Relaxed structures: AgHg2InS4

In AgHg2InS4, every Ag atom was replaced by Na, Cu or Au. Each began in the structure of AgHg2InS4, and the atoms and the lattice relaxed within its symmetry.

AgHg2InS4 (Cm), relaxed in PBEsol (VASP):
{"group": "Cm", "cell": {"a": 15.102, "b": 4.118, "c": 7.128, "beta": 117.02}, "sites": [["Ag", "2a", 0.0011, 0, 0.0028], ["Hg", "2a", 0.2408, 0, 0.8828], ["Hg", "2a", 0.2504, 0.5, 0.4271], ["In", "2a", 0.4963, 0, 0.4688], ["S", "2a", 0.0493, 0, 0.7035], ["S", "2a", 0.0633, 0.5, 0.2151], ["S", "2a", 0.311, 0, 0.2957], ["S", "2a", 0.3161, 0.5, 0.8166]]}

AgHg2InS4 (Cm), relaxed in AM05 (SIESTA):
{"group": "Cm", "cell": {"a": 15.168, "b": 4.165, "c": 7.176, "beta": 117.12}, "sites": [["Ag", "2a", 0.4975, 0.5, 0.9939], ["Hg", "2a", 0.2459, 0, 0.5667], ["Hg", "2a", 0.261, 0.5, 0.122], ["In", "2a", 0.0052, 0.5, 0.5358], ["S", "2a", 0.1844, 0, 0.1798], ["S", "2a", 0.1913, 0.5, 0.7067], ["S", "2a", 0.4344, 0, 0.7829], ["S", "2a", 0.4522, 0.5, 0.2998]]}

NaHg2InS4 (Cm), relaxed in PBEsol (VASP):
{"group": "Cm", "cell": {"a": 15.256, "b": 4.136, "c": 7.436, "beta": 117.97}, "sites": [["Hg", "2a", 0.2428, 0, 0.894], ["Hg", "2a", 0.252, 0.5, 0.4355], ["In", "2a", 0.4962, 0, 0.4641], ["Na", "2a", 0.0042, 0, 0.9925], ["S", "2a", 0.0491, 0, 0.6852], ["S", "2a", 0.0665, 0.5, 0.2355], ["S", "2a", 0.3074, 0.5, 0.8097], ["S", "2a", 0.3097, 0, 0.2959]]}

NaHg2InS4 (Cm), relaxed in AM05 (SIESTA):
{"group": "Cm", "cell": {"a": 15.333, "b": 4.183, "c": 7.459, "beta": 117.69}, "sites": [["Hg", "2a", 0.2415, 0, 0.8933], ["Hg", "2a", 0.2547, 0.5, 0.4363], ["In", "2a", 0.498, 0, 0.4636], ["Na", "2a", 0.0006, 0, 0.9934], ["S", "2a", 0.0486, 0, 0.6868], ["S", "2a", 0.0688, 0.5, 0.2337], ["S", "2a", 0.305, 0.5, 0.8086], ["S", "2a", 0.3107, 0, 0.2968]]}

CuHg2InS4 (Cm), relaxed in r2SCAN (VASP):
{"group": "Cm", "cell": {"a": 15.091, "b": 4.039, "c": 6.961, "beta": 117.27}, "sites": [["Cu", "2a", 0.0013, 0, 0.9971], ["Hg", "2a", 0.2358, 0.5, 0.4189], ["Hg", "2a", 0.2479, 0, 0.8879], ["In", "2a", 0.4956, 0, 0.4733], ["S", "2a", 0.0506, 0.5, 0.1856], ["S", "2a", 0.0545, 0, 0.724], ["S", "2a", 0.3119, 0, 0.3035], ["S", "2a", 0.3304, 0.5, 0.8223]]}

CuHg2InS4 (Cm), relaxed in AM05 (SIESTA):
{"group": "Cm", "cell": {"a": 15.02, "b": 4.053, "c": 6.957, "beta": 117.57}, "sites": [["Cu", "2a", 0.004, 0, 0.0023], ["Hg", "2a", 0.2399, 0.5, 0.4224], ["Hg", "2a", 0.2463, 0, 0.8797], ["In", "2a", 0.494, 0, 0.4714], ["S", "2a", 0.052, 0.5, 0.1873], ["S", "2a", 0.0539, 0, 0.7266], ["S", "2a", 0.3074, 0, 0.2966], ["S", "2a", 0.3306, 0.5, 0.8263]]}

AuHg2InS4 (Cm), relaxed in PBEsol (VASP):
{"group": "Cm", "cell": {"a": 15.144, "b": 4.113, "c": 7.114, "beta": 117.43}, "sites": [["Au", "2a", 0.49, 0.5, 0.0533], ["Hg", "2a", 0.2307, 0, 0.858], ["Hg", "2a", 0.2639, 0.5, 0.4254], ["In", "2a", 0.4993, 0, 0.4641], ["S", "2a", 0.0437, 0, 0.7003], ["S", "2a", 0.0711, 0.5, 0.216], ["S", "2a", 0.3137, 0, 0.2814], ["S", "2a", 0.3158, 0.5, 0.814]]}

AuHg2InS4 (Cm), relaxed in AM05 (SIESTA):
{"group": "Cm", "cell": {"a": 15.214, "b": 4.145, "c": 7.199, "beta": 117.76}, "sites": [["Au", "2a", 0.4898, 0.5, 0.0537], ["Hg", "2a", 0.2306, 0, 0.8588], ["Hg", "2a", 0.2672, 0.5, 0.4298], ["In", "2a", 0.4996, 0, 0.4614], ["S", "2a", 0.0422, 0, 0.6979], ["S", "2a", 0.0729, 0.5, 0.2189], ["S", "2a", 0.3123, 0, 0.2796], ["S", "2a", 0.3136, 0.5, 0.8124]]}

NaHg2InS4 (Cm), held on the lattice of AgHg2InS4, relaxed in r2SCAN (VASP):
{"group": "Cm", "cell": {"a": 15.224, "b": 4.149, "c": 7.211, "beta": 116.86}, "sites": [["Hg", "2a", 0.2443, 0, 0.5563], ["Hg", "2a", 0.2649, 0.5, 0.1139], ["In", "2a", 0.0043, 0.5, 0.5439], ["Na", "2a", 0.4982, 0.5, 0.0076], ["S", "2a", 0.1872, 0.5, 0.6986], ["S", "2a", 0.1907, 0, 0.1756], ["S", "2a", 0.4286, 0, 0.7714], ["S", "2a", 0.4537, 0.5, 0.3201]]}

NaHg2InS4 (Cm), held on the lattice of AgHg2InS4, relaxed in PBEsol (VASP):
{"group": "Cm", "cell": {"a": 15.102, "b": 4.118, "c": 7.128, "beta": 117.03}, "sites": [["Hg", "2a", 0.2313, 0, 0.8837], ["Hg", "2a", 0.2606, 0.5, 0.4497], ["In", "2a", 0.4957, 0, 0.4503], ["Na", "2a", 0.0011, 0, 0.9933], ["S", "2a", 0.0439, 0, 0.677], ["S", "2a", 0.0755, 0.5, 0.229], ["S", "2a", 0.3082, 0.5, 0.8294], ["S", "2a", 0.3117, 0, 0.3001]]}

NaHg2InS4 (Cm), held on the lattice of AgHg2InS4, relaxed in AM05 (SIESTA):
{"group": "Cm", "cell": {"a": 15.169, "b": 4.164, "c": 7.177, "beta": 117.12}, "sites": [["Hg", "2a", 0.2311, 0, 0.882], ["Hg", "2a", 0.2622, 0.5, 0.4525], ["In", "2a", 0.4957, 0, 0.448], ["Na", "2a", 0.001, 0, 0.9946], ["S", "2a", 0.0431, 0, 0.6763], ["S", "2a", 0.0764, 0.5, 0.2277], ["S", "2a", 0.3079, 0.5, 0.8312], ["S", "2a", 0.3108, 0, 0.3001]]}
